Relaxed structures from a DFT study of these cases:
- an O vacancy with added H near the interface of amorphous SiO2 on amorphous InGaZnO4 (model 2)
- an O vacancy near the interface of amorphous SiO2 on amorphous InGaZnO4 (model 2)

They can include metastable forms and reference structures, such as a clean host or a free molecule. Learned potentials proposed many of the starting structures, and made any amorphous part.

A periodic cell (Ga20HIn20O149Si35Zn20, charge +3), relaxed in r2SCAN:
245
Lattice="11 0 0 0 11 0 0 0 26.7144" pbc="T T T"
O 4.737 3.23 0.004
In 10.967 9.046 0.047
In 8.43 5.847 0.084
Zn 9.013 1.191 0.24
O 6.977 1.52 0.237
O 3.564 9.097 0.177
Zn 10.748 3.549 0.532
O 7.219 4.016 0.56
O 6.693 6.914 0.716
Zn 5.834 0.135 0.786
O 6.742 9.481 0.869
O 9.716 10.577 1.017
Ga 2.543 10.534 1.108
Zn 2.652 7.576 1.188
O 9.687 7.836 1.296
Zn 2.302 2.53 1.696
O 3.872 6.199 1.661
O 4.249 0.158 1.802
O 1.455 9.169 1.818
O 9.567 2.502 1.874
O 1.03 4.071 1.978
O 1.628 0.825 2.221
O 9.068 5.354 2.178
In 8.424 9.267 2.228
Zn 10.625 6.652 2.439
Zn 10.559 0.7 2.457
In 5.672 6.617 2.496
In 7.83 3.518 2.561
O 1.415 6.832 3.016
O 3.417 3.262 3.098
In 2.699 5.19 3.104
O 7.395 7.678 3.433
Ga 4.598 10.227 3.405
Zn 4.749 2.104 3.569
O 6.633 2.132 3.587
In 10.81 3.54 3.579
Ga 1.655 8.596 3.613
O 8.914 10.818 3.562
O 6.695 5.125 3.653
O 3.577 8.728 3.66
O 6.384 10.241 3.749
Ga 8.408 6.039 3.905
Zn 1.885 0.829 4.304
O 0.1 1.632 4.274
O 4.339 6.19 4.317
O 3.879 0.557 4.491
Ga 7.406 0.676 4.491
O 9.013 4.06 4.514
O 9.978 6.803 4.506
O 0.931 9.958 4.666
O 1.267 4.541 5.012
H 6.35 3.227 5.131
Zn 6.997 8.761 5.062
Zn 10.101 10.971 5.145
Ga 5.628 5.408 5.383
Ga 3.778 7.688 5.365
O 1.912 7.735 5.567
O 8.715 1.306 5.734
O 5.966 3.68 5.913
O 5.118 8.899 5.93
In 0.299 6.288 6.047
O 6.924 6.583 6.072
O 8.427 9.519 6.115
O 6.271 0.817 6.266
O 2.202 1.578 6.257
Ga 1.844 3.405 6.352
In 9.3 3.159 6.455
Ga 1.174 9.355 6.474
In 4.366 10.991 6.486
O 4.366 6.399 6.825
O 10.902 10.749 7.013
O 9.629 5.176 7.109
Zn 7.946 0.336 7.325
O 2.743 9.874 7.275
O 0.235 3.001 7.414
Ga 8.035 6.014 7.388
Ga 0.875 1.17 7.549
Zn 6.209 2.442 7.454
O 3.191 3.822 7.526
Zn 5.699 7.728 7.463
O 0.003 8.194 7.5
Ga 9.232 8.932 7.64
O 1.414 5.832 7.844
O 8.127 2.41 8.092
Ga 3.232 5.622 8.067
O 8.364 7.499 8.436
O 4.514 0.63 8.552
Zn 3.395 2.348 8.778
O 8.409 10.158 8.822
Zn 0.21 4.653 8.938
O 7.247 5.291 8.92
O 5.481 8.744 8.982
O 1.723 1.228 9.149
O 5.53 3.023 9.113
In 3.621 9.729 9.191
Ga 0.721 7.731 9.284
O 2.579 7.828 9.553
O 4.203 5.721 9.652
O 10.605 6.362 9.758
Ga 8.581 2.606 9.882
Ga 5.74 4.678 9.86
Ga 8.77 6.027 9.918
O 10.032 1.458 9.959
Zn 9.733 10.573 10.216
O 9.287 4.244 10.424
In 7.01 8.899 10.352
O 0.172 9.216 10.369
In 5.253 1.362 10.544
Ga 0.722 1.943 10.514
O 3.591 2.612 10.748
O 1.006 3.792 10.705
Ga 3.698 7.068 11.043
O 7.361 2.004 11.144
O 3.431 10.602 11.052
O 8.057 7.122 11.196
O 6.001 10.574 11.319
Ga 2.713 3.927 11.588
O 8.601 9.748 11.636
O 6.041 4.751 11.655
O 5.363 7.832 11.742
In 1.546 10.059 11.761
Zn 10.503 4.642 11.986
O 0.826 1.055 12.094
O 3.042 5.67 12.14
O 2.771 8.254 12.277
In 9.646 8.079 12.431
In 7.443 0.305 12.633
Zn 7.02 3.375 12.632
O 10.838 6.41 12.591
In 6.733 6.393 12.769
In 4.388 9.622 12.757
Zn 1.487 7.081 13.19
O 2.535 3.442 13.348
O 0.344 9.049 13.372
O 6.073 1.939 13.475
O 8.102 4.734 13.532
O 10.365 3.506 13.642
O 8.969 0.738 13.845
O 2.445 10.507 13.79
In 0.942 2.089 13.889
O 8.169 7.542 13.88
O 5.668 10.556 14.111
In 3.444 5.068 14.245
O 5.262 6.242 14.345
Si 1.16 9.893 14.539
Si 9.18 4.117 14.617
Si 5.564 1.066 14.763
O 0.16 0.105 14.999
O 2.159 6.532 15.045
Si 9.511 0.004 15.152
O 4.088 1.511 15.241
O 8.979 9.492 15.274
Si 8.151 8.12 15.403
O 8.33 3.029 15.452
O 4.019 8.249 15.559
O 1.623 2.541 15.707
O 9.832 5.091 15.749
Si 5.288 7.242 15.668
O 6.572 8.184 15.763
O 1.457 8.956 15.802
O 6.568 1.212 16.028
O 3.883 3.989 16.13
Si 2.529 7.78 16.058
Si 3.133 2.436 16.157
O 9.141 0.764 16.512
Si 7.969 1.872 16.521
O 8.828 7.276 16.572
O 5.094 6.219 16.899
Si 9.379 5.862 17.118
Si 4.646 4.756 17.421
O 2.586 7.513 17.627
O 3.129 1.981 17.683
O 5.906 3.901 17.867
O 8.221 5.064 17.906
O 7.953 2.426 18.027
O 10.545 6.18 18.181
O 0.72 0.804 18.416
Si 7.384 3.841 18.542
O 3.616 4.865 18.629
Si 1.986 1.792 18.811
Si 2.577 7.937 19.201
O 1.365 3.206 19.28
O 9.832 9.803 19.271
O 2.989 9.475 19.458
Si 10.833 0.069 19.576
Si 10.848 6.576 19.736
O 1.119 7.563 19.758
O 2.866 1.1 19.982
O 3.638 7.058 20.022
O 7.367 3.881 20.149
Si 3.786 5.466 20.14
O 9.918 1.159 20.379
O 0.123 5.184 20.538
O 9.677 7.45 20.456
Si 2.539 10.617 20.53
Si 9.267 9.011 20.618
O 0.942 10.509 20.63
Si 1.247 4.019 20.675
O 5.252 5.243 20.702
O 2.657 4.744 21.031
O 7.675 9.069 20.983
Si 6.479 4.471 21.375
Si 9.378 0.61 21.813
O 0.976 2.907 21.823
O 7.755 0.565 21.922
O 9.799 9.995 21.859
O 3.162 10.505 21.993
Si 7.216 10.04 22.228
O 5.857 3.28 22.274
O 7.31 5.506 22.267
O 5.625 9.909 22.337
O 10.026 1.529 22.975
Si 4.373 10.646 23.022
Si 0.442 2.286 23.198
O 4.845 1.138 23.415
O 9.59 4.984 23.402
O 8.827 7.413 23.384
Si 8.241 5.897 23.52
Si 5.288 2.662 23.625
O 7.805 9.743 23.728
O 1.371 1.24 24.055
O 3.94 3.402 24.217
O 0.444 3.486 24.282
O 0.914 6.034 24.272
Si 8.86 8.694 24.367
O 3.866 9.969 24.402
Si 10.757 4.917 24.483
O 6.434 2.841 24.787
O 3.178 7.392 24.836
O 10.286 9.228 24.846
O 7.553 5.657 24.942
Si 2.017 6.404 25.39
O 5.559 8.323 25.419
Si 3.982 8.698 25.367
Si 1.196 1.282 25.667
Si 3.441 3.564 25.735
O 8.163 8.198 25.796
O 2.705 4.988 25.937
O 10.228 4.963 26.053
O 10.778 1.836 26.253
O 2.369 2.381 26.294
O 1.514 10.827 26.299
Si 6.345 2.967 26.392
Si 6.718 8.248 26.499
O 1.262 7.184 26.6

A periodic cell (Ga20HIn20O149Si35Zn20, net moment 1 μB), relaxed in r2SCAN:
245
Lattice="11 0 0 0 11 0 0 0 26.7144" pbc="T T T"
In 8.408 5.808 0.116
In 10.965 9.036 0.066
O 3.509 9.062 0.149
Zn 9.021 1.174 0.243
O 6.98 1.472 0.154
O 7.236 3.973 0.543
Zn 10.742 3.517 0.614
O 6.702 6.92 0.75
O 6.769 9.493 0.904
Zn 5.879 0.186 0.951
O 9.726 10.553 1.003
Ga 2.524 10.532 1.095
Zn 2.628 7.574 1.23
O 9.682 7.802 1.287
O 3.922 6.247 1.671
O 4.209 0.088 1.767
O 9.543 2.427 1.801
Zn 2.37 2.547 1.756
O 1.414 9.19 1.801
O 1.025 4.072 2.023
O 9.02 5.338 2.149
O 1.612 0.855 2.167
In 8.456 9.245 2.27
Zn 10.633 6.603 2.428
Zn 10.557 0.738 2.457
In 7.878 3.45 2.586
In 5.686 6.665 2.578
O 1.442 6.863 2.938
O 3.538 3.35 2.998
In 2.768 5.253 3.151
O 6.603 2.026 3.382
Ga 4.547 10.304 3.431
O 7.417 7.643 3.495
Ga 1.601 8.619 3.63
O 8.928 10.826 3.553
O 6.681 5.064 3.714
O 3.505 8.813 3.716
O 6.349 10.232 3.731
In 0.011 3.634 3.79
Ga 8.432 5.976 3.903
Zn 4.821 2.412 4.029
Zn 1.913 0.852 4.273
O 0.16 1.667 4.273
Ga 7.369 0.695 4.438
O 9.079 4.05 4.449
O 4.349 6.309 4.379
O 3.861 0.655 4.488
O 10.02 6.738 4.457
O 0.899 10.041 4.619
Zn 10.106 0.095 5.15
O 1.532 4.644 5.089
Zn 6.86 8.762 5.073
Ga 5.556 5.209 5.301
Ga 3.675 7.766 5.448
O 1.762 7.799 5.535
O 8.655 1.331 5.678
O 4.604 3.659 5.674
O 5.067 8.979 5.965
In 0.24 6.313 6.133
O 8.282 9.55 6.112
O 6.195 0.983 6.213
Ga 2.74 3.635 6.162
O 6.587 6.504 6.2
O 2.405 1.804 6.313
H 7.063 4.052 6.436
In 4.315 0.088 6.504
In 9.155 3.192 6.461
Ga 1.086 9.474 6.465
O 10.998 10.97 6.947
O 3.948 6.656 6.986
O 9.505 5.242 7.059
Zn 6.218 2.734 7.196
O 2.716 9.863 7.233
Zn 7.856 0.373 7.301
Ga 0.94 1.449 7.447
Ga 7.786 5.797 7.376
O 10.861 8.313 7.445
O 10.967 3.01 7.503
Zn 5.54 7.709 7.492
Ga 9.047 8.832 7.585
O 2.769 4.126 7.933
O 8.071 2.285 8.126
O 1.053 6.095 8.193
Ga 2.971 5.984 8.369
O 8.22 7.374 8.361
O 4.455 0.602 8.574
Zn 3.382 2.495 8.844
Zn 0.254 4.411 8.829
O 8.365 10.114 8.791
O 5.422 3.069 8.914
O 5.422 8.713 9.048
O 1.726 1.391 9.115
O 7.243 5.161 9.052
Ga 0.661 7.816 9.225
In 3.549 9.713 9.165
O 2.583 7.73 9.534
Ga 8.629 2.701 9.817
O 4.221 5.779 9.776
Ga 8.756 6.131 9.842
Ga 5.66 4.615 9.9
O 0.512 9.572 10.026
Zn 9.828 10.549 10.029
O 9.978 1.487 10.16
O 9.527 4.365 10.191
O 10.342 7.067 10.251
In 7.026 8.918 10.319
In 5.323 1.331 10.393
Ga 0.712 1.946 10.52
O 3.776 2.683 10.815
O 1.068 3.794 10.781
O 7.367 2.138 11.085
Ga 3.734 7.08 11.119
O 3.503 10.591 11.053
O 7.895 7.087 11.176
O 6.105 10.612 11.316
O 8.736 9.716 11.533
Ga 2.77 3.904 11.638
O 5.94 4.727 11.725
In 1.585 10.096 11.735
Zn 10.59 4.644 11.94
O 5.336 7.864 11.862
O 0.931 1.088 12.109
O 3.017 5.673 12.213
In 9.68 7.928 12.252
O 2.735 8.255 12.27
In 7.646 0.381 12.449
Zn 6.943 3.377 12.658
In 4.422 9.652 12.748
In 6.706 6.395 12.772
O 10.809 6.281 12.855
Zn 1.493 7.037 13.157
O 0.325 9.051 13.298
O 2.595 3.408 13.404
O 6.216 1.832 13.494
O 8.097 4.72 13.534
O 10.359 3.451 13.621
O 8.19 7.562 13.833
O 2.461 10.483 13.8
O 9.01 0.725 13.855
In 0.97 2.084 13.9
O 5.632 10.471 14.193
In 3.479 5.063 14.251
O 5.295 6.208 14.404
Si 1.158 9.845 14.482
Si 9.19 4.09 14.585
Si 5.64 0.986 14.762
O 0.19 0.06 15.005
O 2.19 6.49 15.077
O 4.18 1.531 15.232
Si 9.546 10.98 15.15
O 8.985 9.491 15.335
O 8.32 3.025 15.448
Si 8.185 8.101 15.357
O 4.043 8.227 15.611
O 1.668 2.48 15.735
Si 5.317 7.229 15.7
O 9.868 5.017 15.755
O 6.617 8.145 15.789
O 1.451 8.903 15.755
Si 2.539 7.755 16.049
O 6.618 1.145 16.061
Si 3.193 2.411 16.14
O 3.91 3.98 16.151
O 9.21 0.782 16.505
Si 8.005 1.853 16.508
O 8.874 7.234 16.515
O 5.123 6.218 16.953
Si 9.411 5.832 17.084
Si 4.673 4.744 17.427
O 2.568 7.51 17.632
O 3.193 1.952 17.677
O 5.933 3.887 17.879
O 8.253 5.061 17.913
O 7.99 2.417 18.021
O 10.571 6.169 18.162
O 0.765 0.784 18.401
Si 7.417 3.83 18.533
O 3.642 4.839 18.64
Si 2.034 1.774 18.784
Si 2.587 7.92 19.197
O 1.408 3.188 19.256
O 9.874 9.78 19.25
O 3.005 9.457 19.46
Si 10.867 0.055 19.554
Si 10.865 6.553 19.717
O 1.136 7.541 19.776
O 2.901 1.085 19.971
O 3.654 7.043 20.016
O 7.388 3.873 20.144
Si 3.806 5.451 20.142
O 9.94 1.143 20.342
O 9.694 7.432 20.436
O 0.139 5.154 20.509
Si 2.567 10.608 20.527
Si 9.295 8.996 20.599
O 0.969 10.507 20.622
Si 1.269 3.993 20.656
O 5.271 5.238 20.711
O 2.669 4.734 21.027
O 7.702 9.06 20.956
Si 6.495 4.447 21.375
Si 9.4 0.601 21.783
O 0.993 2.871 21.787
O 9.826 9.988 21.829
O 7.776 0.553 21.874
O 3.193 10.494 21.983
O 5.857 3.245 22.244
Si 7.242 10.03 22.208
O 7.322 5.473 22.277
O 5.65 9.897 22.305
O 10.038 1.528 22.936
Si 4.403 10.622 23.023
Si 0.46 2.276 23.183
O 4.877 1.114 23.404
O 9.6 4.995 23.415
O 8.793 7.416 23.369
Si 8.243 5.89 23.538
Si 5.301 2.647 23.619
O 7.839 9.754 23.7
O 1.381 1.23 24.03
O 3.945 3.382 24.184
O 0.462 3.492 24.231
O 0.919 6.02 24.278
Si 8.855 8.682 24.38
O 3.891 9.925 24.376
Si 10.762 4.904 24.507
O 6.456 2.852 24.753
O 3.194 7.367 24.8
O 10.296 9.18 24.837
O 7.553 5.657 24.95
Si 2.035 6.392 25.39
Si 3.984 8.669 25.376
O 5.563 8.316 25.454
Si 1.203 1.283 25.657
Si 3.453 3.542 25.717
O 8.141 8.214 25.789
O 2.736 4.976 25.909
O 10.227 4.918 26.062
O 10.781 1.844 26.198
O 2.377 2.376 26.255
O 1.523 10.821 26.258
Si 6.364 2.935 26.375
Si 6.721 8.261 26.547
O 1.277 7.168 26.588
O 4.755 3.205 26.669

A periodic cell (Ga20HIn20O149Si35Zn20, charge +1), relaxed in r2SCAN:
245
Lattice="11 0 0 0 11 0 0 0 26.7144" pbc="T T T"
O 4.762 3.094 0.032
In 8.25 5.7 0.002
O 1.333 6.959 0.123
In 0.011 9.134 0.145
O 3.58 9.124 0.169
Zn 8.977 1.164 0.278
O 6.981 1.377 0.329
O 7.238 3.889 0.548
Zn 10.693 3.462 0.571
O 6.645 6.884 0.761
O 6.879 9.477 0.904
O 9.745 10.598 1.034
Ga 2.597 10.564 1.173
Zn 2.82 7.699 1.276
Zn 6.016 0.14 1.446
O 9.873 7.894 1.432
Zn 2.334 2.618 1.716
Zn 0.013 6.33 1.656
O 3.909 6.247 1.764
O 1.503 9.159 1.824
O 9.568 2.455 1.861
O 0.956 4.187 1.943
O 4.214 0.003 1.968
O 9.104 5.4 2.038
O 1.594 0.903 2.152
In 8.535 9.267 2.296
Zn 10.559 0.751 2.491
In 7.912 3.5 2.614
In 5.692 6.708 2.639
O 3.396 3.366 3.077
O 1.183 6.737 3.193
In 2.781 5.334 3.279
O 6.595 2.09 3.376
O 7.458 7.723 3.453
O 6.806 5.124 3.621
Ga 1.587 8.515 3.646
O 3.495 8.606 3.602
O 6.403 10.341 3.564
O 8.965 10.888 3.562
In 0.059 3.591 3.731
Ga 8.567 6.122 3.696
Ga 4.549 10.135 3.682
Zn 4.768 2.381 3.969
Zn 1.921 0.796 4.206
O 0.208 1.663 4.32
Ga 7.369 0.75 4.439
O 9.209 4.185 4.425
O 3.828 0.643 4.511
O 4.46 6.237 4.479
O 0.937 9.975 4.617
O 1.538 4.621 5.111
O 9.567 6.879 5.11
Zn 6.89 8.784 5.137
Zn 10.073 0.116 5.186
Ga 5.795 5.124 5.301
Ga 3.819 7.744 5.539
O 4.633 3.637 5.629
O 1.877 7.763 5.612
O 5.006 9.212 5.599
O 8.649 1.439 5.654
Ga 2.802 3.619 6.149
In 0.418 6.278 6.117
O 6.708 6.631 6.065
O 8.329 9.69 6.071
O 6.175 1.041 6.185
H 6.993 4.073 6.18
O 2.446 1.81 6.391
In 4.268 0.213 6.539
In 9.134 3.285 6.463
Ga 1.156 9.485 6.466
Ga 8.449 6.482 6.603
O 0.009 10.974 6.927
O 4.098 6.77 7.121
Zn 6.141 2.838 7.168
O 9.629 5.232 7.216
O 2.76 9.892 7.246
Zn 7.78 0.502 7.299
Ga 0.913 1.481 7.445
O 10.95 3.032 7.489
O 10.927 8.393 7.462
Ga 9.181 9.126 7.589
O 2.863 4.174 7.881
Zn 5.879 7.073 7.95
O 7.983 2.42 8.085
O 8.351 7.541 8.115
O 1.094 6.107 8.163
Ga 2.977 6.016 8.361
O 4.47 0.629 8.601
Zn 3.318 2.527 8.84
Zn 0.043 4.523 8.802
O 8.349 10.284 8.78
O 5.416 3.126 8.937
O 6.878 5.607 8.898
O 5.531 8.709 8.896
O 1.679 1.401 9.116
In 3.669 9.655 9.13
Ga 0.61 7.818 9.225
Ga 8.568 6.194 9.588
O 2.526 7.799 9.554
Ga 8.526 2.712 9.811
O 4.098 5.788 9.84
Ga 5.611 4.697 9.891
O 9.924 1.562 10.108
O 9.294 4.419 10.117
O 10.266 6.93 10.1
Zn 9.72 10.651 10.142
O 0.275 9.477 10.174
In 5.278 1.427 10.405
In 6.931 9.008 10.351
Ga 0.656 2.003 10.494
O 0.952 3.854 10.736
O 3.674 2.721 10.792
O 7.847 7.16 11.044
O 3.435 10.542 11
O 7.3 2.14 11.096
Ga 3.634 7.106 11.161
O 5.99 10.677 11.31
O 8.606 9.765 11.549
Ga 2.661 3.952 11.608
O 5.922 4.76 11.704
In 1.531 10.111 11.695
O 5.274 7.917 11.819
Zn 10.432 4.713 11.851
O 0.865 1.107 12.063
In 9.645 7.958 12.098
O 2.92 5.695 12.227
O 2.677 8.271 12.316
In 7.483 0.376 12.544
Zn 6.925 3.422 12.659
In 6.688 6.445 12.698
O 10.738 6.333 12.765
In 4.331 9.682 12.761
Zn 1.404 7.061 13.197
O 0.277 9.07 13.273
O 2.544 3.408 13.366
O 6.119 1.922 13.502
O 8.08 4.766 13.503
O 10.322 3.49 13.557
O 8.161 7.601 13.734
O 8.969 0.741 13.811
O 2.419 10.524 13.76
In 0.909 2.106 13.861
O 5.64 10.539 14.126
In 3.428 5.056 14.234
O 5.253 6.199 14.333
Si 1.118 9.865 14.446
Si 9.168 4.112 14.549
Si 5.579 1.041 14.762
O 0.149 0.08 14.965
O 2.142 6.494 15.057
Si 9.505 10.988 15.107
O 4.104 1.51 15.237
Si 8.161 8.098 15.275
O 8.938 9.501 15.28
O 8.29 3.03 15.386
O 4.018 8.228 15.542
Si 5.284 7.213 15.633
O 1.601 2.493 15.703
O 9.853 5.003 15.741
O 6.59 8.122 15.708
O 1.439 8.925 15.714
O 6.572 1.185 16.043
Si 2.516 7.768 16.012
Si 3.117 2.412 16.13
O 3.847 3.976 16.131
O 8.858 7.227 16.427
O 9.165 0.784 16.462
Si 7.98 1.874 16.467
O 5.07 6.211 16.89
Si 9.382 5.844 17.053
Si 4.641 4.738 17.392
O 2.561 7.511 17.59
O 3.125 1.955 17.663
O 5.916 3.884 17.8
O 8.213 5.092 17.887
O 7.994 2.444 17.974
O 10.527 6.191 18.146
O 0.724 0.78 18.432
Si 7.388 3.841 18.485
O 3.654 4.816 18.643
Si 2.001 1.763 18.8
Si 2.589 7.902 19.161
O 1.385 3.172 19.29
O 9.856 9.776 19.303
O 2.987 9.445 19.414
Si 10.852 0.046 19.6
Si 10.854 6.542 19.703
O 1.149 7.5 19.75
O 2.893 1.067 19.965
O 3.676 7.036 19.972
O 7.323 3.839 20.094
Si 3.798 5.443 20.141
O 9.936 1.127 20.414
O 0.102 5.139 20.495
O 9.716 7.422 20.467
Si 2.573 10.58 20.504
O 0.976 10.487 20.641
Si 1.245 3.997 20.673
Si 9.313 8.979 20.655
O 5.23 5.198 20.78
O 2.634 4.762 21.021
O 7.729 9.02 21.045
Si 6.506 4.428 21.365
O 0.987 2.901 21.84
Si 9.415 0.575 21.857
O 9.854 9.966 21.891
O 3.245 10.426 21.935
O 7.795 0.506 21.992
O 7.42 5.476 22.158
O 5.961 3.252 22.334
Si 7.28 9.972 22.309
O 5.692 9.812 22.401
O 10.055 1.519 23
Si 4.415 10.569 23.012
Si 0.473 2.278 23.227
O 4.875 1.076 23.344
O 9.652 4.965 23.419
O 8.856 7.362 23.403
Si 8.275 5.842 23.472
Si 5.356 2.574 23.649
O 7.885 9.682 23.801
O 1.396 1.217 24.067
O 4.007 3.315 24.235
O 0.489 3.481 24.305
O 0.949 6.014 24.42
Si 8.905 8.597 24.448
O 3.853 9.881 24.356
Si 10.78 4.897 24.543
O 6.473 2.659 24.839
O 7.484 5.542 24.823
O 10.338 9.1 24.924
O 3.187 7.346 24.976
Si 4.023 8.68 25.402
Si 2.081 6.306 25.538
O 5.605 8.338 25.466
Si 1.203 1.246 25.689
Si 3.499 3.458 25.756
O 8.182 8.039 25.838
O 2.811 4.896 25.974
O 10.182 4.927 26.086
O 10.767 1.797 26.217
O 2.375 2.337 26.297
O 1.539 10.797 26.321
Si 6.36 2.785 26.453
Si 6.75 8.247 26.578

A periodic cell (Ga20HIn20O149Si35Zn20, charge +3), relaxed in r2SCAN:
245
Lattice="11 0 0 0 11 0 0 0 26.7144" pbc="T T T"
In 0.003 9.032 0.02
In 8.486 5.864 0.124
Zn 9.07 1.183 0.216
O 7.042 1.515 0.197
O 3.577 9.077 0.158
Zn 10.852 3.553 0.524
O 7.309 4.004 0.469
O 6.72 6.944 0.697
Zn 5.903 0.208 0.916
O 6.778 9.511 0.87
O 9.778 10.561 0.985
Ga 2.573 10.53 1.107
Zn 2.651 7.593 1.176
O 9.716 7.809 1.274
O 3.841 6.25 1.724
O 4.244 0.127 1.784
Zn 2.477 2.517 1.81
O 1.509 9.157 1.838
O 9.627 2.498 1.859
O 1.117 4.042 1.987
O 1.669 0.836 2.241
O 9.078 5.346 2.22
In 8.463 9.249 2.19
Zn 10.627 0.697 2.426
In 7.826 3.467 2.474
In 5.665 6.683 2.462
Zn 10.575 6.682 2.542
O 1.378 6.851 3.149
O 3.528 3.325 3.196
In 2.696 5.212 3.169
O 6.635 2.035 3.395
O 6.603 5.009 3.402
O 7.36 7.652 3.441
Ga 4.571 10.352 3.435
In 10.806 3.543 3.525
O 8.945 10.823 3.49
Ga 1.714 8.628 3.643
O 6.366 10.272 3.733
O 3.609 8.809 3.82
Ga 8.319 5.963 4.018
Zn 4.875 2.405 4.16
O 0.12 1.656 4.298
Ga 7.449 0.709 4.382
Zn 1.929 0.963 4.36
O 4.361 6.21 4.416
O 9.005 4.058 4.49
O 9.883 6.861 4.52
O 3.887 0.646 4.58
O 0.935 9.976 4.674
O 1.205 4.575 5
Zn 6.984 8.829 4.978
Ga 5.683 5.098 5.071
Zn 10.119 10.972 5.104
Ga 3.851 7.701 5.482
O 8.731 1.324 5.67
O 7.147 6.012 5.735
O 1.929 7.764 5.695
O 5.28 3.527 5.851
In 0.275 6.34 5.94
O 5.252 8.929 6.035
O 8.448 9.637 5.972
O 6.303 0.847 6.25
O 2.233 1.84 6.321
In 9.349 3.153 6.377
Ga 1.778 3.682 6.523
Ga 1.148 9.384 6.475
In 4.45 10.964 6.503
H 4.122 3.839 6.944
O 4.322 6.683 7.049
O 10.939 10.807 7.02
O 9.629 5.16 7.138
Zn 7.963 0.376 7.261
Zn 6.262 2.565 7.253
Ga 7.981 5.914 7.33
O 2.714 9.991 7.261
Ga 0.936 1.224 7.505
O 0.188 3.018 7.498
O 10.827 8.212 7.46
Ga 9.047 8.902 7.5
O 3.351 3.959 7.579
O 1.401 5.519 7.636
Zn 5.812 7.854 7.613
O 8.136 2.43 8.035
O 7.797 7.621 7.983
Ga 3.055 6.181 8.252
O 4.512 0.589 8.579
Zn 3.405 2.331 8.748
Zn 0.002 4.667 8.798
O 8.341 10.115 8.78
O 7.237 5.273 8.931
O 5.584 3.029 8.996
O 1.73 1.281 9.158
O 2.306 7.734 9.181
Ga 0.463 7.802 9.244
In 3.496 9.714 9.176
O 5.266 8.611 9.27
O 10.352 6.386 9.553
Ga 8.55 2.558 9.832
Ga 5.655 4.653 9.82
O 4.163 5.806 9.766
O 10.002 1.426 9.97
Ga 8.645 5.834 10.046
Zn 9.639 10.562 10.171
In 5.306 1.366 10.439
In 6.927 8.917 10.438
Ga 0.684 1.956 10.505
O 9.288 4.148 10.486
O 0.049 9.174 10.46
O 3.729 2.728 10.698
O 1.016 3.79 10.748
O 3.356 10.601 11.027
O 7.338 1.984 11.118
O 8.054 7.131 11.165
Ga 3.956 6.971 11.257
O 5.941 10.609 11.376
Ga 2.72 3.892 11.609
O 6.121 4.805 11.593
O 8.544 9.754 11.644
In 1.507 10.067 11.756
Zn 10.572 4.588 12.01
O 5.475 7.85 11.99
O 0.823 1.058 12.093
O 2.809 8.212 12.096
O 3.115 5.614 12.256
In 9.696 8.088 12.344
O 10.911 6.416 12.401
Zn 7.001 3.378 12.59
In 7.425 0.319 12.673
In 4.373 9.684 12.759
In 6.833 6.364 12.857
Zn 1.554 7.026 13.108
O 2.561 3.366 13.357
O 0.401 8.992 13.362
O 6.128 1.972 13.54
O 8.133 4.7 13.521
O 10.4 3.503 13.673
O 9.013 0.729 13.827
O 2.487 10.439 13.77
In 0.954 2.066 13.908
O 8.327 7.492 13.881
O 5.691 10.578 14.132
In 3.459 4.983 14.309
O 5.312 6.125 14.377
Si 1.199 9.843 14.536
Si 9.199 4.104 14.633
Si 5.604 1.077 14.808
O 0.203 0.067 14.972
O 2.175 6.509 15.003
Si 9.546 -0.001 15.14
O 4.118 1.498 15.273
O 8.995 9.498 15.272
Si 8.223 8.096 15.393
O 8.35 3.021 15.465
O 4.064 8.18 15.529
O 1.652 2.521 15.725
O 9.836 5.101 15.748
Si 5.335 7.174 15.659
O 6.626 8.114 15.682
O 1.509 8.927 15.804
Si 2.569 7.734 16.041
O 6.611 1.196 16.074
Si 3.155 2.408 16.197
O 3.906 3.962 16.174
O 9.202 0.772 16.498
Si 8.015 1.866 16.546
O 8.879 7.292 16.6
O 5.148 6.192 16.925
Si 9.4 5.86 17.134
Si 4.689 4.734 17.458
O 2.63 7.462 17.606
O 3.156 1.954 17.716
O 5.941 3.859 17.887
O 8.225 5.068 17.898
O 8.021 2.427 18.047
O 10.573 6.141 18.194
O 0.744 0.805 18.42
Si 7.422 3.834 18.563
O 3.655 4.852 18.655
Si 2.007 1.781 18.844
Si 2.608 7.921 19.176
O 1.408 3.207 19.3
O 9.841 9.803 19.259
O 3.016 9.465 19.402
Si 10.857 0.054 19.575
Si 10.88 6.566 19.744
O 1.146 7.559 19.724
O 2.881 1.078 20.01
O 3.662 7.058 20.02
O 7.411 3.89 20.165
Si 3.827 5.469 20.163
O 9.969 1.157 20.384
O 9.709 7.448 20.447
Si 2.565 10.575 20.513
O 0.172 5.187 20.557
Si 9.291 9.009 20.614
O 0.969 10.456 20.601
Si 1.292 4.017 20.701
O 5.306 5.272 20.697
O 7.701 9.069 20.978
O 2.704 4.742 21.055
Si 6.511 4.476 21.39
Si 9.415 0.607 21.815
O 1.015 2.9 21.836
O 9.833 9.992 21.848
O 7.791 0.571 21.899
O 3.19 10.421 21.966
O 5.849 3.279 22.245
Si 7.247 10.048 22.222
O 7.339 5.493 22.299
O 5.66 9.909 22.335
O 10.068 1.516 22.98
Si 4.388 10.626 23.005
Si 0.481 2.279 23.215
O 4.821 1.138 23.352
O 9.631 5.008 23.41
O 8.84 7.434 23.367
Si 8.279 5.913 23.539
Si 5.287 2.65 23.598
O 7.853 9.772 23.715
O 1.42 1.242 24.066
O 3.957 3.398 24.212
O 0.468 3.485 24.285
O 0.968 6.021 24.259
Si 8.896 8.711 24.356
O 3.879 9.964 24.387
Si 10.796 4.923 24.492
O 6.457 2.807 24.735
O 3.233 7.376 24.82
O 10.337 9.22 24.814
O 7.611 5.693 24.968
Si 2.067 6.397 25.379
O 5.6 8.356 25.401
Si 4.016 8.696 25.357
Si 1.254 1.286 25.682
Si 3.485 3.558 25.742
O 8.201 8.249 25.791
O 2.752 4.987 25.943
O 10.281 4.97 26.062
O 10.831 1.841 26.249
O 2.426 2.373 26.311
Si 6.404 2.956 26.342
O 1.547 10.82 26.303
Si 6.753 8.286 26.488
O 1.294 7.189 26.573
O 4.803 3.235 26.695
